Relaxed crystal structures

ScGa3N4 (P3m1), relaxed in r2SCAN:
{"group": "P3m1", "cell": {"a": 3.258, "c": 10.554}, "sites": [["Sc", "1a", 0, 0, 0], ["Ga", "1a", 0, 0, 0.497], ["Ga", "1b", "1/3", "2/3", 0.2543], ["Ga", "1b", "1/3", "2/3", 0.7393], ["N", "1a", 0, 0, 0.311], ["N", "1a", 0, 0, 0.7977], ["N", "1b", "1/3", "2/3", 0.0704], ["N", "1b", "1/3", "2/3", 0.5535]]}

ScGa3N4 (P3m1), relaxed in r2SCAN:
{"group": "P3m1", "cell": {"a": 3.183, "c": 103.986}, "sites": [["N", "1a", 0, 0, 0], ["Sc", "1b", "1/3", "2/3", 0.0102], ["N", "1c", "2/3", "1/3", 0.024], ["Sc", "1a", 0, 0, 0.0356], ["N", "1b", "1/3", "2/3", 0.0488], ["Sc", "1c", "2/3", "1/3", 0.0606], ["N", "1a", 0, 0, 0.0737], ["Sc", "1b", "1/3", "2/3", 0.0856], ["N", "1c", "2/3", "1/3", 0.0987], ["Sc", "1a", 0, 0, 0.1106], ["N", "1b", "1/3", "2/3", 0.1236], ["Sc", "1c", "2/3", "1/3", 0.1355], ["N", "1a", 0, 0, 0.1486], ["Sc", "1b", "1/3", "2/3", 0.1605], ["N", "1c", "2/3", "1/3", 0.1736], ["Sc", "1a", 0, 0, 0.1854], ["N", "1b", "1/3", "2/3", 0.1986], ["Sc", "1c", "2/3", "1/3", 0.2102], ["N", "1a", 0, 0, 0.224], ["Sc", "1b", "1/3", "2/3", 0.2347], ["N", "1c", "2/3", "1/3", 0.2504], ["Ga", "1a", 0, 0, 0.2579], ["N", "1a", 0, 0, 0.2764], ["Ga", "1b", "1/3", "2/3", 0.2829], ["N", "1b", "1/3", "2/3", 0.3015], ["Ga", "1c", "2/3", "1/3", 0.3078], ["N", "1c", "2/3", "1/3", 0.3265], ["Ga", "1a", 0, 0, 0.3328], ["N", "1a", 0, 0, 0.3515], ["Ga", "1c", "2/3", "1/3", 0.3578], ["N", "1c", "2/3", "1/3", 0.3765], ["Ga", "1a", 0, 0, 0.3827], ["N", "1a", 0, 0, 0.4014], ["Ga", "1c", "2/3", "1/3", 0.4077], ["N", "1c", "2/3", "1/3", 0.4264], ["Ga", "1a", 0, 0, 0.4326], ["N", "1a", 0, 0, 0.4513], ["Ga", "1c", "2/3", "1/3", 0.4576], ["N", "1c", "2/3", "1/3", 0.4762], ["Ga", "1a", 0, 0, 0.4825], ["N", "1a", 0, 0, 0.5012], ["Ga", "1c", "2/3", "1/3", 0.5074], ["N", "1c", "2/3", "1/3", 0.5261], ["Ga", "1a", 0, 0, 0.5324], ["N", "1a", 0, 0, 0.5511], ["Ga", "1c", "2/3", "1/3", 0.5573], ["N", "1c", "2/3", "1/3", 0.576], ["Ga", "1a", 0, 0, 0.5823], ["N", "1a", 0, 0, 0.601], ["Ga", "1c", "2/3", "1/3", 0.6072], ["N", "1c", "2/3", "1/3", 0.6259], ["Ga", "1a", 0, 0, 0.6322], ["N", "1a", 0, 0, 0.6509], ["Ga", "1c", "2/3", "1/3", 0.6571], ["N", "1c", "2/3", "1/3", 0.6758], ["Ga", "1a", 0, 0, 0.6821], ["N", "1a", 0, 0, 0.7008], ["Ga", "1c", "2/3", "1/3", 0.707], ["N", "1c", "2/3", "1/3", 0.7257], ["Ga", "1a", 0, 0, 0.732], ["N", "1a", 0, 0, 0.7507], ["Ga", "1c", "2/3", "1/3", 0.7569], ["N", "1c", "2/3", "1/3", 0.7756], ["Ga", "1a", 0, 0, 0.7819], ["N", "1a", 0, 0, 0.8006], ["Ga", "1c", "2/3", "1/3", 0.8068], ["N", "1c", "2/3", "1/3", 0.8255], ["Ga", "1a", 0, 0, 0.8318], ["N", "1a", 0, 0, 0.8505], ["Ga", "1c", "2/3", "1/3", 0.8567], ["N", "1c", "2/3", "1/3", 0.8754], ["Ga", "1a", 0, 0, 0.8817], ["N", "1a", 0, 0, 0.9003], ["Ga", "1c", "2/3", "1/3", 0.9066], ["N", "1c", "2/3", "1/3", 0.9253], ["Ga", "1a", 0, 0, 0.9316], ["N", "1a", 0, 0, 0.9502], ["Ga", "1c", "2/3", "1/3", 0.9566], ["N", "1c", "2/3", "1/3", 0.9752], ["Ga", "1a", 0, 0, 0.9818]]}

ScGa3N4 (Pmn21), relaxed in r2SCAN:
{"group": "Pmn2_1", "cell": {"a": 3.176, "b": 63.728, "c": 4.518}, "sites": [["Sc", "2a", 0, 0.0123, 0.5002], ["Sc", "2a", 0, 0.9624, 0.5], ["Sc", "2a", 0, 0.0621, 0.4988], ["Sc", "2a", 0, 0.9123, 0.4958], ["Sc", "2a", 0, 0.1114, 0.4815], ["N", "2a", 0, 0.0123, 0.0005], ["N", "2a", 0, 0.9624, 0.0006], ["N", "2a", 0, 0.0621, 0.0012], ["N", "2a", 0, 0.9123, 0.0021], ["N", "2a", 0, 0.1106, 0.0223], ["Ga", "2a", 0, 0.1395, 0.9004], ["N", "2a", 0, 0.862, 0.1252], ["Ga", "2a", 0, 0.8367, 0.8938], ["N", "2a", 0, 0.1639, 0.1425], ["Ga", "2a", 0, 0.1887, 0.8887], ["N", "2a", 0, 0.8115, 0.1395], ["Ga", "2a", 0, 0.7866, 0.8895], ["N", "2a", 0, 0.2135, 0.1397], ["Ga", "2a", 0, 0.2384, 0.8895], ["N", "2a", 0, 0.7616, 0.1395], ["Ga", "2a", 0, 0.7367, 0.8895], ["N", "2a", 0, 0.2633, 0.1396], ["Ga", "2a", 0, 0.2882, 0.8895], ["N", "2a", 0, 0.7118, 0.1395], ["Ga", "2a", 0, 0.6869, 0.8896], ["N", "2a", 0, 0.3131, 0.1396], ["Ga", "2a", 0, 0.3381, 0.8896], ["N", "2a", 0, 0.6619, 0.1396], ["Ga", "2a", 0, 0.637, 0.8896], ["N", "2a", 0, 0.363, 0.1396], ["Ga", "2a", 0, 0.3879, 0.8896], ["N", "2a", 0, 0.6121, 0.1396], ["Ga", "2a", 0, 0.5872, 0.8897], ["N", "2a", 0, 0.4128, 0.1397], ["Ga", "2a", 0, 0.4377, 0.8897], ["N", "2a", 0, 0.5623, 0.1397], ["Ga", "2a", 0, 0.5374, 0.8897], ["N", "2a", 0, 0.4626, 0.1397], ["Ga", "2a", 0, 0.4875, 0.8897], ["N", "2a", 0, 0.5125, 0.1397]]}

ScGa3N4 (Cm), relaxed in r2SCAN:
{"group": "Cm", "cell": {"a": 21.875, "b": 3.197, "c": 5.42, "beta": 103.71}, "sites": [["N", "2a", 0.0092, 0, 0.387], ["Ga", "2a", 0.5526, 0, 0.563], ["N", "2a", 0.523, 0, 0.8801], ["Ga", "2a", 0.6109, 0, 0.0993], ["N", "2a", 0.6326, 0, 0.4867], ["Ga", "2a", 0.1723, 0, 0.6605], ["N", "2a", 0.1544, 0, 0.0106], ["Ga", "2a", 0.2403, 0, 0.2238], ["N", "2a", 0.2584, 0, 0.6031], ["Ga", "2a", 0.8008, 0, 0.7738], ["N", "2a", 0.7757, 0, 0.1128], ["Ga", "2a", 0.8616, 0, 0.2637], ["N", "2a", 0.8932, 0, 0.9449], ["N", "2a", 0.4008, 0, 0.4395], ["Sc", "2a", 0.9562, 0, 0.6799], ["Sc", "2a", 0.4571, 0, 0.146]]}

ScGa3N4 (Pmc21), relaxed in r2SCAN:
{"group": "Pmc2_1", "cell": {"a": 3.258, "b": 11.446, "c": 5.178}, "sites": [["Sc", "2a", 0, 0.0892, 0.975], ["N", "2a", 0, 0.0922, 0.3843], ["Ga", "2b", 0.5, 0.178, 0.4857], ["N", "2b", 0.5, 0.184, 0.8612], ["Ga", "2b", 0.5, 0.3428, -0.0144], ["N", "2b", 0.5, 0.3395, 0.364], ["Ga", "2a", 0, 0.4179, 0.4866], ["N", "2a", 0, 0.4213, 0.8646]]}

ScGa3N4 (Pmn21), no spin, relaxed in r2SCAN:
{"group": "Pmn2_1", "cell": {"a": 3.169, "b": 25.54, "c": 4.554}, "sites": [["Sc", "2a", 0, 0.9672, 0.4958], ["Sc", "2a", 0, 0.0909, 0.4826], ["N", "2a", 0, 0.9675, 0.0052], ["N", "2a", 0, 0.0891, 0.0253], ["Ga", "2a", 0, 0.1609, 0.9012], ["N", "2a", 0, 0.8427, 0.1282], ["Ga", "2a", 0, 0.7799, 0.8957], ["N", "2a", 0, 0.2217, 0.1447], ["Ga", "2a", 0, 0.2834, 0.8909], ["N", "2a", 0, 0.717, 0.1418], ["Ga", "2a", 0, 0.6551, 0.8917], ["N", "2a", 0, 0.3451, 0.1419], ["Ga", "2a", 0, 0.4071, 0.8916], ["N", "2a", 0, 0.593, 0.1417], ["Ga", "2a", 0, 0.531, 0.8917], ["N", "2a", 0, 0.469, 0.1418]]}

ScGa3N4 (Cmc21), relaxed in r2SCAN:
{"group": "Cmc2_1", "cell": {"a": 3.164, "b": 68.662, "c": 5.113}, "sites": [["Sc", "4a", 0, 0.1927, 0], ["Sc", "4a", 0, 0.2383, 0.0579], ["Sc", "4a", 0, 0.2833, 0.0606], ["Ga", "4a", 0, 0.0269, 0.9712], ["Ga", "4a", 0, 0.0539, 0.4711], ["Ga", "4a", 0, 0.1076, 0.9716], ["Ga", "4a", 0, 0.1348, 0.4704], ["Ga", "4a", 0, 0.3249, 0.9667], ["Ga", "4a", 0, 0.3519, 0.4742], ["Ga", "4a", 0, 0.4057, 0.971], ["Ga", "4a", 0, 0.4327, 0.4712], ["Ga", "4a", 0, 0.4865, 0.9712], ["N", "4a", 0, 0.0271, 0.592], ["N", "4a", 0, 0.0537, 0.0921], ["N", "4a", 0, 0.108, 0.5922], ["N", "4a", 0, 0.1342, 0.0923], ["N", "4a", 0, 0.1923, 0.56], ["N", "4a", 0, 0.2381, 0.501], ["N", "4a", 0, 0.2829, 0.4938], ["N", "4a", 0, 0.3258, 0.592], ["N", "4a", 0, 0.3513, 0.0937], ["N", "4a", 0, 0.406, 0.5921], ["N", "4a", 0, 0.4325, 0.092], ["N", "4a", 0, 0.4867, 0.592]]}
